Relaxed structures from a DFT study of the aqueous half-reaction [SnF(OH)4(H2O)]⁻ + 2 H⁺ + 2 e⁻ ⇌ [SnF(OH)2]⁻ + 3 H2O

They can include metastable forms and fragments. Learned potentials proposed many of the starting structures.

A dissolved species (1 F, 2 H, 2 O and 1 Sn atoms, charge -1, singlet), relaxed in B3LYP-D4 in a continuum of water:
6
pbc="F F F"
Sn 0.688 0.423 0.512
F 1.549 -0.129 -1.334
O -0.312 -1.431 0.629
O -1.05 1.104 -0.47
H -1.038 2.07 -0.553
H 0.164 -2.038 1.217

A dissolved species with 12 outer waters (1 F, 26 H, 14 O and 1 Sn atoms, charge -1, singlet), relaxed in B3LYP-D4 in a continuum of water:
42
pbc="F F F"
Sn -0.822 0.738 1.108
F 1.165 1.328 0.496
O -0.585 -1.182 0.254
O -1.611 1.311 -0.778
H -1.545 2.281 -0.898
H -0.156 -1.795 0.895
O -4.037 0.275 -1.168
H -4.672 0.802 -0.661
H -3.154 0.727 -1.028
O -3.378 -1.746 2.863
H -3.341 -1.828 1.872
H -3.863 -0.924 3.027
O 3.327 -1.94 1.832
H 3.656 -1.387 2.557
H 3.339 -1.351 1.038
O -0.895 -1.634 4.05
H -1.783 -1.647 3.61
H -0.648 -0.697 4.069
O 0.697 -2.862 2.114
H 1.612 -2.499 2.101
H 0.234 -2.43 2.868
O 1.496 2.55 -1.875
H 1.417 2.179 -0.965
H 0.976 1.898 -2.41
O -0.167 0.655 -2.984
H 0.29 -0.178 -2.716
H -0.758 0.847 -2.208
O -3.148 -2.022 0.163
H -2.181 -1.784 0.14
H -3.576 -1.265 -0.298
O 1 -1.609 -1.866
H 0.36 -1.493 -1.109
H 1.832 -1.254 -1.484
O 3.045 -0.346 -0.384
H 2.35 0.258 -0.029
H 3.577 0.23 -0.978
O 4.062 1.515 -2.204
H 3.193 1.983 -2.149
H 4.712 2.154 -1.875
O -0.833 4.057 -1.3
H 0.02 3.652 -1.578
H -1.204 4.435 -2.111

A dissolved species with 12 outer waters (1 F, 30 H, 16 O and 1 Sn atoms, charge -1, singlet), relaxed in B3LYP-D4 in a continuum of water:
48
pbc="F F F"
Sn -0.636 0.172 -0.698
F 0.947 1.41 -1.587
O 0.279 -1.54 -1.584
O 0.634 0.054 1
O -1.999 -1.915 0.777
O 0.288 2.238 2.521
H 0.274 -1.461 -2.564
H 0.434 -0.707 1.581
H -1.93 -2.633 0.106
H -2.943 -1.639 0.84
H 0.402 1.419 1.96
H -0.669 2.458 2.47
O 0.415 -1.279 -4.428
H -0.404 -0.907 -4.788
H 1.027 -0.506 -4.334
O 2.13 0.768 -3.855
H 2.11 1.549 -4.427
H 1.7 1.052 -3.01
O -2.438 2.892 2.467
H -2.953 2.51 1.719
H -2.542 3.851 2.374
O 2.806 -2.072 -0.838
H 1.882 -1.854 -1.143
H 3.092 -1.27 -0.345
O 1.935 4.128 1.528
H 1.317 3.452 1.924
H 2.563 4.339 2.235
O -1.163 -3.715 -1.104
H -1.7 -3.888 -1.891
H -0.586 -2.928 -1.345
O 3.078 2.658 -0.546
H 2.72 3.212 0.187
H 2.279 2.248 -0.951
O -0.02 -2.277 2.526
H -0.869 -2.217 2.017
H -0.261 -2.272 3.464
O 2.003 -3.77 1.237
H 1.302 -3.267 1.703
H 2.303 -3.173 0.513
O 3.298 0.17 0.778
H 3.413 1.031 0.319
H 2.309 0.126 0.909
O -3.876 1.723 0.369
H -3.249 1.634 -0.369
H -4.592 2.283 0.027
O -4.538 -0.896 1.051
H -5.19 -1.232 0.418
H -4.383 0.04 0.786
